Relaxed crystal structures

CrGe2 (I4/mcm), relaxed in PBEsol:
{"group": "I4/mcm", "cell": {"a": 5.975, "c": 4.802}, "sites": [["Ge", "8h", 0.1531, 0.6531, 0], ["Cr", "4a", 0, 0, 0.25]]}

NiCd2 (I4/mcm), relaxed in PBEsol:
{"group": "I4/mcm", "cell": {"a": 6.205, "c": 5.312}, "sites": [["Cd", "8h", 0.1775, 0.6775, 0], ["Ni", "4a", 0, 0, 0.25]]}

Mg2Zn (I4/mcm), relaxed in r2SCAN:
{"group": "I4/mcm", "cell": {"a": 6.69, "c": 5.201}, "sites": [["Mg", "8h", 0.1608, 0.6608, 0], ["Zn", "4a", 0, 0, 0.25]]}
